Relaxed structures from a DFT study of an O vacancy near the interface of amorphous Al2O3 on amorphous InGaZnO4

They can include metastable forms and reference structures, such as a clean host or a free molecule. Learned potentials proposed many of the starting structures, and made any amorphous part.

A periodic cell (Al52Ga20In20O157Zn20, charge +1, net moment 1 μB), relaxed in r2SCAN:
269
Lattice="11 0 0 0 11 0 0 0 25.6374" pbc="T T T"
O 7.589 9.465 0.198
O 0.247 9.919 0.237
Ga 8.304 3.733 0.308
In 2.568 3.945 0.487
Zn 3.501 0.536 0.607
Zn 6.972 0.241 0.705
O 5.691 7.167 0.669
Ga 5.681 5.277 1.087
O 8.966 5.321 1.072
In 3.561 7.499 1.077
O 1.377 7.73 1.137
In 9.403 9.062 1.082
O 5.839 3.204 1.173
In 10.956 6.131 1.199
O 3.828 5.373 1.312
O 3.329 9.814 1.537
O 3.039 2.174 1.598
O 9.084 2.65 1.604
Zn 10.987 2.878 1.641
O 0.406 0.952 1.724
Zn 1.461 9.656 1.859
O 0.93 4.451 2.18
O 5.824 0.263 2.341
O 8.775 10.604 2.437
O 9.631 7.518 2.538
Ga 5.795 2.093 2.574
O 6.381 5.537 2.864
Zn 8.427 5.792 2.946
Ga 10.353 0.294 3.077
O 4.274 7.695 3.077
Ga 2.82 2.01 3.408
In 4.266 9.87 3.449
Zn 8.845 2.867 3.513
O 0.374 9.715 3.489
O 1.039 6.702 3.68
O 7.157 2.068 3.814
O 4.572 2.658 3.87
Zn 4.974 4.673 3.98
Ga 1.332 4.859 3.974
Ga 10.724 7.964 3.979
O 2.869 0.327 4.08
In 7.361 10.904 4.131
O 9.336 4.549 4.247
Zn 2.858 7.112 4.277
In 6.011 7.309 4.296
O 1.623 2.99 4.358
O 6.009 9.371 4.439
O 10.098 1.462 4.468
O 3.193 5.181 4.558
O 7.908 6.886 5.003
Zn 1.594 10.187 5.031
O 2.945 8.829 5.12
Ga 5.679 2.404 5.505
O 6.153 4.206 5.522
O 8.762 10.05 5.461
Zn 0.111 2.953 5.664
O 10.642 8.112 5.774
O 6.545 0.868 5.925
O 0.837 4.907 5.889
In 8.261 4.978 5.96
O 5.032 6.819 6.123
In 2.775 4.044 6.386
In 9.754 0.545 6.467
O 4.108 2.317 6.585
In 8.65 8.231 6.593
Zn 0.272 6.526 6.748
O 0.812 10.75 6.719
In 3.857 8.296 6.936
O 9.69 2.629 7.001
Zn 2.697 0.934 7.13
O 1.464 2.529 7.181
O 4.105 10.402 7.313
Zn 5.628 5.396 7.375
O 9.387 6.292 7.387
O 1.727 7.683 7.608
In 6.321 10.816 7.665
O 7.398 4.434 7.787
O 7.015 8.808 7.793
Ga 0.797 9.295 7.888
O 3.981 4.507 8.023
O 8.41 0.411 8.116
In 8.061 2.549 8.488
O 6.054 1.872 8.63
Ga 4.392 2.717 8.551
O 10.092 9.039 8.596
In 0.232 3.045 8.816
Zn 8.505 5.512 9.021
O 4.17 8.328 9.049
O 3.302 1.179 9.14
Ga 3.846 10.226 9.222
O 5.913 6.114 9.268
O 1.925 9.769 9.348
O 10.929 1.113 9.549
O 9.407 3.797 9.624
Zn 2.246 7.609 9.575
In 6.284 8.149 9.655
O 5.672 10.39 9.805
In 9.334 10.907 9.949
O 1.716 3.884 9.989
Ga 9.978 7.886 10.107
Zn 1.617 0.508 10.155
O 8.306 7.064 10.22
O 4.554 3.418 10.373
Ga 4.692 5.285 10.35
O 0.485 6.918 10.361
Zn 6.09 1.265 10.545
O 8.046 1.482 10.572
O 3.198 6.418 10.768
Ga 2.897 2.986 11.176
O 9.768 9.364 11.267
In 1.256 5.336 11.567
O 2.178 1.398 11.729
In 9.164 2.834 11.689
O 3.377 9.382 11.835
O 5.438 5.938 12.019
Zn 7.525 6.27 11.961
Ga 4.22 7.522 11.979
O 5.888 8.499 11.958
O 10.94 3.707 12.15
O 5.225 1.231 12.241
O 8.133 4.53 12.401
Zn 5.007 10.338 12.388
O 2.865 4.229 12.508
O 10.139 1.137 12.795
Ga 0.961 1.299 13.09
Ga 9.802 8.915 13.052
O 8.301 7.742 13.194
Ga 2.287 9.144 13.331
Zn 4.359 4.896 13.434
O 0.557 8.268 13.401
O 3.265 7.373 13.517
Ga 5.94 2.045 13.688
O 0.654 5.573 13.654
O 7.796 2.2 13.792
Ga 6.697 8.445 13.756
Al 0.001 3.988 13.895
O 1.499 10.764 13.95
O 5.879 3.848 14.023
Al 7.761 4.07 14.064
O 6.27 10.202 14.067
O 0.998 2.616 14.355
O 9.483 9.94 14.522
Al 0.681 6.968 14.627
In 9.318 1.073 14.789
O 9.485 3.861 14.844
O 7.48 5.585 15.046
O 3.098 9.247 15.122
O 5.76 7.629 15.228
O 4.148 5.714 15.349
Al 3.659 7.527 15.329
O 5.344 1.459 15.384
O 10.215 7.229 15.553
Al 1.929 10.443 15.687
Al 6.218 10.941 15.671
Al 5.847 5.707 15.84
O 1.987 6.783 15.755
O 3.086 3.415 15.859
Al 8.668 6.486 16.05
Al 9.828 8.97 15.952
Al 1.406 2.552 16.113
Al 2.502 5.073 16.118
O 7.869 0.294 16.238
O 2.236 1.018 16.315
Al 4.62 2.77 16.415
O 0.713 4.282 16.394
O 8.226 8.25 16.372
O 0.416 9.677 16.415
O 10.545 1.886 16.467
Al 9.858 3.595 16.682
O 5.764 4.111 16.79
O 5.552 9.774 16.805
Al 6.541 8.239 16.938
O 8.099 2.803 17.234
O 8.941 5.152 17.21
O 3.975 7.694 17.292
O 6.664 6.414 17.375
Al 7.305 4.311 17.632
O 2.709 10.175 17.701
Al 7.955 1.149 17.789
Al 4.192 9.341 17.835
O 4.319 1.915 17.927
O 2.612 5.247 17.883
Al 2.653 1.068 18.139
O 1.555 2.561 18.13
Al 0.953 9.587 18.122
Al 2.759 6.911 18.345
O 10.309 3.514 18.546
Al 1.141 4.357 18.495
O 1.394 7.968 18.608
O 6.537 0.538 18.664
Al 10.907 1.825 18.702
O 6.784 8.519 18.722
O 9.352 0.852 18.835
O 10.246 9.144 18.777
O 0.872 0.219 18.873
O 0.117 5.783 18.892
Al 9.473 5.058 19.235
Al 7.219 6.796 19.151
O 7.477 4.739 19.341
Al 10.699 7.457 19.341
O 8.949 6.839 19.378
Al 5.149 1.514 19.462
O 4.566 9.361 19.622
Al 6.437 9.977 19.781
Al 9.555 10.388 19.804
O 3.334 0.877 19.9
O 3.471 6.781 19.961
O 1.865 4.31 20.299
O 5.955 6.396 20.346
O 5.986 2.805 20.451
O 0.478 1.917 20.556
O 8.04 10.18 20.585
Al 1.104 0.251 20.683
Al 4.847 7.771 20.731
Al 6.152 4.629 20.773
O 5.592 0.352 20.874
O 2.091 9.8 20.946
O 9.793 4.708 20.967
Al 2.956 5.497 21.042
Al 3.823 10.473 20.954
O 0.104 7.505 21.078
O 10.549 10.558 21.271
Al 1.336 3.098 21.444
O 6.189 8.781 21.449
O 4.368 4.567 21.625
Al 6.593 1.666 21.815
Al 0.076 5.78 21.845
Al 1.69 8.177 21.811
O 3.631 8.26 22.018
O 8.258 2.334 22.227
O 1.851 6.306 22.173
Al 7.54 9.595 22.168
O 7.176 4.851 22.299
Al 8.855 4.193 22.385
O 2.678 2.448 22.474
O 0.505 4.024 22.656
O 3.913 10.931 22.756
Al 4.139 3.367 22.913
O 6.994 0.09 23.034
O 8.997 8.984 23.008
Al 10.435 10.074 22.951
O 5.609 2.396 23.126
O 9.784 5.897 23.121
Al 2.455 0.811 23.173
O 0.791 8.954 23.303
O 4.998 6.408 23.615
Al 4.143 7.891 23.643
Al 6.545 5.72 23.717
Al 8.715 1.716 23.837
Al 9.233 7.374 23.822
Al 5.362 10.822 23.778
O 10.079 0.526 24.056
O 9.32 3.515 24.177
O 7.546 7.113 24.229
Al 0.097 3.944 24.333
O 5.366 9.104 24.256
O 4.05 3.468 24.678
O 2.087 0.496 24.825
O 2.813 8.035 24.758
Al 5.715 2.641 25.022
Al 1.044 8.407 25.04
O 6.684 4.562 25.09
O 5.191 0.812 25.243
O 7.527 1.919 25.168
O 0.986 5.149 25.233
O 10.272 7.661 25.223
Al 6.548 8.202 25.227
O 0.56 2.562 25.331
Al 0.443 0.739 25.493

A periodic cell (Al52Ga20In20O157Zn20, charge +2), relaxed in r2SCAN:
269
Lattice="11 0 0 0 11 0 0 0 25.6374" pbc="T T T"
O 7.643 9.449 0.244
Ga 8.323 3.835 0.333
O 0.346 9.88 0.269
In 2.522 3.909 0.532
O 5.711 7.1 0.7
Zn 3.61 0.445 0.808
Zn 7.364 0.285 0.995
In 9.502 9.072 1.042
O 8.976 5.392 1.094
In 3.571 7.462 1.141
O 5.76 3.226 1.183
Ga 5.645 5.229 1.174
In 10.982 6.128 1.196
O 1.399 7.69 1.15
O 3.791 5.346 1.366
O 3.097 2.153 1.646
O 9.014 2.665 1.568
Zn 10.932 2.863 1.622
O 3.343 9.691 1.597
O 0.423 0.973 1.729
Zn 1.475 9.612 1.881
O 5.578 0.311 1.957
O 0.891 4.428 2.196
O 8.773 10.633 2.444
Ga 5.684 2.043 2.532
O 9.681 7.544 2.549
O 6.398 5.519 2.921
Zn 8.452 5.826 2.965
Ga 10.391 0.326 3.079
O 4.363 7.678 3.138
Ga 2.829 1.975 3.436
In 4.385 9.867 3.438
Zn 8.742 2.836 3.495
O 0.381 9.725 3.51
O 7.085 1.901 3.741
O 1.105 6.68 3.709
O 4.576 2.641 3.911
Zn 4.99 4.674 4.05
Ga 1.316 4.818 3.984
Ga 10.786 7.94 3.987
O 2.952 0.285 4.089
O 9.268 4.507 4.225
Zn 2.926 7.08 4.328
In 6.111 7.36 4.305
O 6.217 9.459 4.3
O 9.963 1.467 4.426
O 1.608 2.928 4.363
In 7.647 10.961 4.437
O 3.183 5.134 4.596
O 7.992 6.921 5.027
Zn 1.664 10.127 4.994
O 3.049 8.804 5.167
Ga 5.684 2.344 5.515
O 6.181 4.14 5.546
Zn 0.033 2.752 5.609
O 10.745 8.063 5.787
O 8.94 10.119 5.812
O 0.762 4.783 5.865
In 8.257 4.979 5.952
O 6.679 0.934 6.093
O 5.125 6.779 6.107
In 2.72 3.94 6.35
O 4.093 2.234 6.564
Zn 0.309 6.426 6.712
In 8.752 8.2 6.693
O 0.99 10.65 6.747
In 3.965 8.233 6.973
In 9.945 0.375 7.125
Zn 2.738 0.815 7.094
O 9.694 2.498 7.108
O 1.442 2.428 7.154
Zn 5.621 5.312 7.362
O 9.427 6.228 7.381
O 4.222 10.325 7.385
O 1.848 7.504 7.583
O 7.422 4.419 7.794
O 7.005 8.773 7.797
Ga 0.904 9.098 7.782
In 6.363 10.807 7.805
O 3.945 4.446 7.991
O 10.173 8.905 8.423
O 8.345 0.35 8.518
In 8.011 2.544 8.522
Ga 4.325 2.662 8.512
O 5.998 1.875 8.658
In 0.218 3.041 8.746
Zn 8.52 5.519 9.009
O 3.272 1.119 9.095
O 4.215 8.25 9.106
O 10.849 0.983 9.282
O 5.908 6.037 9.267
O 1.943 9.656 9.307
Ga 3.852 10.141 9.285
O 9.451 3.841 9.629
Zn 2.237 7.519 9.572
In 6.315 8.083 9.639
Zn 1.56 0.457 9.947
O 1.642 3.873 9.994
Ga 9.976 7.937 10.021
O 5.62 10.402 9.977
O 8.301 7.081 10.195
Ga 4.663 5.233 10.323
O 4.487 3.363 10.378
O 0.442 6.909 10.353
In 9.282 0.23 10.483
Zn 5.94 1.459 10.59
O 7.879 1.8 10.687
O 3.154 6.328 10.783
Ga 2.822 2.963 11.167
O 9.72 9.355 11.228
O 2.074 1.346 11.559
In 1.19 5.311 11.567
In 9.142 3.108 11.665
O 3.416 9.326 11.756
O 5.387 5.878 12.009
Zn 7.466 6.374 11.954
Ga 4.21 7.47 11.952
O 5.918 8.408 11.99
Zn 5.101 10.303 12.182
O 5.142 1.221 12.305
O 10.996 3.593 12.286
O 10.045 1.017 12.427
O 8.109 4.68 12.474
O 2.772 4.126 12.581
Ga 0.851 1.254 12.886
Ga 9.802 8.906 13.01
Ga 2.309 9.15 13.242
O 8.303 7.758 13.251
O 0.564 8.297 13.328
Zn 4.324 4.829 13.399
O 3.239 7.374 13.49
O 0.538 5.612 13.578
Ga 5.927 2.013 13.716
O 7.791 2.215 13.756
Ga 6.684 8.466 13.785
O 1.498 10.772 13.807
O 5.852 3.825 14.052
Al 0.057 3.985 14.065
Al 7.715 4.082 14.081
O 6.31 10.225 14.072
O 0.669 2.289 14.38
O 9.509 10.032 14.435
Al 0.669 7.005 14.548
In 9.373 1.163 14.687
O 9.415 3.826 14.846
O 7.436 5.575 15.092
O 3.058 9.262 15.085
O 5.721 7.621 15.238
O 4.089 5.699 15.341
Al 3.611 7.533 15.293
O 5.378 1.468 15.45
O 10.208 7.313 15.476
Al 1.875 10.478 15.542
O 1.944 6.786 15.707
Al 6.273 10.953 15.678
Al 5.783 5.718 15.835
O 3.057 3.379 15.858
O 0.683 4.258 15.922
Al 9.79 9.045 15.874
Al 8.682 6.542 15.951
Al 1.373 2.504 16.084
Al 2.421 5.052 16.05
O 7.947 0.367 16.185
O 2.232 0.985 16.31
O 8.192 8.291 16.294
O 0.39 9.728 16.319
Al 4.605 2.767 16.45
O 10.528 1.955 16.617
Al 9.839 3.682 16.657
O 5.721 4.134 16.838
O 5.563 9.79 16.805
Al 6.53 8.242 16.919
O 8.123 2.944 17.237
O 9.017 5.281 17.173
O 3.921 7.711 17.249
O 6.65 6.419 17.388
Al 7.316 4.473 17.579
Al 8.04 1.259 17.705
O 2.346 5.278 17.837
Al 4.176 9.357 17.808
O 2.678 10.157 17.77
O 4.313 1.899 18.007
Al 0.894 9.598 18.019
Al 2.62 1.056 18.146
O 1.572 2.62 18.076
Al 2.678 6.938 18.264
O 10.438 3.708 18.502
O 1.243 7.916 18.477
O 6.65 0.593 18.58
Al 10.906 1.892 18.588
O 0.784 0.249 18.733
O 6.816 8.542 18.698
O 10.185 9.214 18.715
Al 1.212 4.308 18.811
O 9.338 1.028 18.863
Al 7.258 6.836 19.145
O 7.522 4.834 19.312
Al 5.432 1.651 19.362
Al 9.455 5.048 19.37
O 9.013 6.85 19.403
Al 10.685 7.558 19.411
O 0.235 5.766 19.647
O 4.575 9.425 19.595
Al 6.456 10.014 19.746
Al 9.584 10.532 19.737
O 3.477 6.815 19.843
O 2.976 0.873 19.979
O 5.996 6.458 20.346
O 6.143 2.884 20.437
O 2.123 4.128 20.354
Al 1.238 0.255 20.486
O 0.56 1.92 20.541
O 8.074 10.246 20.538
O 5.532 0.483 20.75
Al 4.87 7.824 20.675
Al 6.218 4.7 20.79
Al 3.816 10.602 20.925
O 9.67 4.443 21.009
Al 3.021 5.529 20.963
O 2.148 9.784 21.013
O 0.088 7.954 21.096
O 10.638 10.628 21.165
O 6.194 8.877 21.378
Al 1.514 2.949 21.52
O 4.439 4.651 21.57
Al 0.081 5.539 21.668
Al 1.873 8.135 21.827
Al 6.605 1.698 21.872
O 1.762 6.29 21.941
O 3.711 8.049 22.052
Al 7.592 9.609 22.11
Al 10.599 9.249 22.212
O 7.196 4.884 22.325
O 8.246 2.297 22.376
Al 8.8 4.088 22.468
O 2.851 2.378 22.559
O 0.611 3.959 22.627
O 3.987 10.852 22.715
O 9.006 8.799 22.835
Al 4.2 3.549 22.925
O 6.951 0.056 22.964
O 9.862 5.889 22.984
O 5.646 2.557 23.099
O 0.914 8.794 23.282
O 4.972 6.22 23.704
Al 4.201 7.749 23.709
Al 5.417 10.641 23.747
Al 3.251 1.098 23.762
Al 6.573 5.678 23.784
Al 9.258 7.271 23.825
Al 8.716 1.712 24.013
O 9.34 3.569 24.248
Al 0.161 3.955 24.322
O 7.582 7.051 24.29
O 5.444 8.97 24.273
O 10.012 0.707 24.461
O 4.001 3.451 24.68
O 2.873 7.978 24.794
O 2.136 0.495 24.896
O 4.798 0.907 24.865
Al 5.707 2.648 25.025
Al 1.092 8.382 25.039
O 6.721 4.498 25.11
O 7.383 1.808 25.213
O 0.998 5.21 25.202
O 10.297 7.644 25.193
Al 6.627 8.156 25.33
O 0.723 2.648 25.377
Al 0.468 0.742 25.477

A periodic cell (Al52Ga20In20O157Zn20), relaxed in r2SCAN:
269
Lattice="11 0 0 0 11 0 0 0 25.6374" pbc="T T T"
O 7.635 9.452 0.178
O 0.303 9.911 0.197
Ga 8.319 3.749 0.273
In 2.498 3.874 0.527
O 5.702 7.101 0.656
Zn 3.668 0.433 0.821
Zn 7.327 0.276 0.948
O 8.964 5.32 1.04
O 5.746 3.184 1.106
Ga 5.662 5.22 1.104
In 3.547 7.444 1.1
O 1.362 7.699 1.123
In 9.455 9.018 1.067
O 3.805 5.322 1.21
In 10.961 6.104 1.207
O 9.021 2.615 1.549
O 3.052 2.137 1.637
O 3.305 9.676 1.554
O 0.386 0.937 1.71
Zn 10.923 2.845 1.655
Zn 1.437 9.608 1.871
O 5.582 0.289 1.96
O 0.919 4.402 2.163
O 8.742 10.623 2.358
Ga 5.671 2.041 2.5
O 9.63 7.485 2.534
O 6.383 5.456 2.851
Zn 8.425 5.765 2.95
Ga 10.343 0.278 3.068
O 4.28 7.599 3.095
Ga 2.779 1.974 3.443
Zn 8.755 2.822 3.493
O 0.328 9.686 3.477
In 4.236 9.79 3.464
O 7.116 1.888 3.629
O 1.048 6.669 3.647
O 4.548 2.608 3.881
O 2.834 0.266 4.045
Zn 4.99 4.637 4.024
Ga 1.317 4.824 3.967
Ga 10.717 7.911 3.993
O 9.329 4.481 4.205
O 6.075 9.354 4.25
In 7.432 10.878 4.23
O 1.554 2.948 4.347
Zn 2.865 7.056 4.321
In 6.045 7.272 4.297
O 10.011 1.431 4.445
O 3.185 5.12 4.557
O 7.943 6.839 5.003
Zn 1.572 10.127 5.036
O 2.964 8.796 5.124
Ga 5.599 2.358 5.531
O 6.193 4.113 5.501
O 8.813 10.015 5.504
Zn 0.058 2.97 5.658
O 10.682 8.091 5.785
O 6.514 0.848 5.919
O 0.817 4.907 5.87
In 8.301 4.917 5.97
O 5.039 6.799 6.12
In 2.737 4.057 6.424
In 9.784 0.551 6.502
O 4.043 2.301 6.596
In 8.672 8.194 6.628
O 0.849 10.746 6.737
Zn 0.292 6.512 6.788
O 9.623 2.672 6.967
In 3.868 8.276 6.969
Zn 2.637 0.919 7.149
O 1.411 2.546 7.194
O 4.109 10.391 7.342
Zn 5.64 5.404 7.393
O 9.41 6.265 7.406
O 1.748 7.665 7.638
In 6.305 10.823 7.698
O 7.375 4.456 7.801
O 7.001 8.813 7.793
Ga 0.804 9.278 7.902
O 3.988 4.507 8.036
O 8.391 0.43 8.119
In 8.038 2.566 8.486
O 6.026 1.874 8.615
Ga 4.363 2.713 8.556
O 10.09 9.025 8.599
In 0.216 3.087 8.833
Zn 8.49 5.53 9.03
O 3.265 1.195 9.145
O 4.174 8.33 9.092
Ga 3.827 10.229 9.25
O 5.923 6.122 9.294
O 1.912 9.776 9.374
O 10.875 1.161 9.597
O 9.388 3.817 9.638
Zn 2.256 7.612 9.608
In 6.301 8.162 9.667
O 5.627 10.422 9.887
O 1.726 3.89 10.012
In 9.29 10.91 9.957
Zn 1.573 0.53 10.138
Ga 9.993 7.89 10.122
O 8.318 7.071 10.251
O 4.568 3.41 10.391
Ga 4.707 5.281 10.36
O 0.506 6.934 10.412
Zn 6.062 1.33 10.551
O 8.016 1.512 10.59
O 3.21 6.404 10.798
Ga 2.906 2.979 11.185
O 9.806 9.376 11.283
In 1.284 5.343 11.588
O 2.169 1.395 11.728
In 9.172 2.864 11.662
O 3.387 9.37 11.838
O 5.45 5.936 12.043
Zn 7.539 6.275 11.966
Ga 4.232 7.521 11.991
O 5.898 8.5 11.999
O 10.94 3.739 12.167
O 5.204 1.254 12.263
Zn 5.049 10.347 12.297
O 8.143 4.538 12.438
O 2.871 4.203 12.542
O 10.135 1.178 12.818
Ga 0.96 1.315 13.085
Ga 9.818 8.916 13.053
O 8.322 7.743 13.232
Ga 2.3 9.154 13.324
Zn 4.371 4.9 13.432
O 0.575 8.277 13.434
O 3.272 7.376 13.536
Ga 5.939 2.055 13.696
O 0.705 5.568 13.712
O 7.787 2.213 13.839
Ga 6.717 8.475 13.76
Al 0.007 3.997 13.904
O 1.503 10.777 13.94
O 5.878 3.859 14.071
Al 7.768 4.071 14.09
O 6.314 10.232 14.076
O 0.985 2.615 14.379
O 9.496 9.96 14.518
Al 0.71 6.982 14.654
In 9.326 1.091 14.789
O 9.503 3.859 14.875
O 7.501 5.587 15.078
O 3.116 9.271 15.12
O 5.779 7.649 15.243
Al 3.683 7.555 15.331
O 5.363 1.477 15.402
O 4.161 5.739 15.368
O 10.237 7.244 15.576
Al 1.944 10.468 15.661
Al 6.248 10.967 15.671
Al 5.861 5.734 15.845
O 2.009 6.819 15.805
O 3.105 3.437 15.859
Al 9.841 8.989 15.937
Al 1.437 2.577 16.117
Al 2.523 5.096 16.123
Al 8.684 6.512 16.06
O 7.899 0.321 16.256
O 2.258 1.036 16.305
Al 4.653 2.807 16.401
O 0.737 4.3 16.419
O 8.243 8.277 16.381
O 0.43 9.699 16.393
O 10.574 1.903 16.54
Al 9.886 3.627 16.699
O 5.78 4.148 16.815
O 5.572 9.811 16.812
Al 6.551 8.271 16.934
O 8.976 5.185 17.229
O 8.122 2.84 17.255
O 4.011 7.737 17.293
O 6.696 6.447 17.384
Al 7.33 4.356 17.632
O 2.729 10.2 17.707
Al 7.976 1.182 17.798
O 4.344 1.948 17.911
O 2.639 5.265 17.894
Al 4.22 9.381 17.853
Al 2.694 1.095 18.115
O 1.589 2.576 18.132
Al 0.963 9.601 18.084
Al 2.768 6.947 18.299
Al 1.164 4.371 18.506
Al 10.92 1.834 18.609
O 10.343 3.537 18.567
O 1.406 7.998 18.594
O 6.556 0.574 18.664
O 6.799 8.568 18.722
O 0.871 0.233 18.824
O 10.271 9.172 18.785
O 9.368 0.883 18.855
O 0.149 5.809 18.903
Al 7.252 6.852 19.148
Al 9.503 5.088 19.241
O 7.506 4.79 19.34
Al 5.173 1.566 19.442
O 8.981 6.875 19.394
Al 10.731 7.485 19.353
O 4.581 9.431 19.647
Al 6.452 10.026 19.786
Al 9.588 10.417 19.815
O 3.34 0.919 19.881
O 3.478 6.856 19.92
O 1.884 4.316 20.297
O 5.983 6.468 20.335
O 6.012 2.864 20.41
Al 1.145 0.239 20.585
O 0.587 1.888 20.612
O 8.069 10.201 20.581
Al 6.191 4.692 20.728
Al 4.853 7.83 20.717
O 5.62 0.43 20.87
O 9.823 4.711 20.964
Al 2.956 5.556 20.964
O 2.141 9.886 21.045
Al 3.846 10.593 21.006
O 0.152 7.52 21.084
O 10.613 10.568 21.275
Al 1.447 3.079 21.473
O 4.397 4.66 21.498
O 6.191 8.842 21.461
Al 6.595 1.74 21.793
Al 0.116 5.765 21.846
Al 1.732 8.201 21.847
O 3.658 8.214 22.049
O 8.271 2.327 22.21
O 1.884 6.298 22.162
Al 7.582 9.603 22.155
O 7.214 4.88 22.259
O 2.823 2.442 22.435
Al 8.877 4.181 22.37
O 0.557 4.001 22.655
Al 4.186 3.559 22.834
O 3.983 10.991 22.767
O 7.027 0.084 23.038
O 9.022 8.954 22.977
Al 10.459 10.046 22.953
O 5.657 2.585 23.071
O 9.812 5.87 23.119
O 0.817 8.944 23.303
O 4.964 6.238 23.619
Al 6.575 5.687 23.711
Al 4.154 7.764 23.662
Al 5.423 10.671 23.741
Al 3.315 1.317 23.82
Al 8.707 1.662 23.821
Al 9.245 7.349 23.812
O 10.111 0.512 24.015
O 9.319 3.479 24.159
O 7.551 7.086 24.22
Al 0.101 3.932 24.324
O 5.388 8.992 24.263
O 3.875 3.223 24.583
O 2.821 7.949 24.752
O 2.187 0.567 24.881
O 4.899 0.91 24.916
Al 5.746 2.618 24.976
O 6.689 4.486 25.039
Al 1.069 8.379 25.033
O 7.483 1.819 25.141
O 0.975 5.141 25.222
O 10.289 7.649 25.193
O 0.565 2.564 25.338
Al 6.592 8.169 25.28
Al 0.537 0.732 25.481
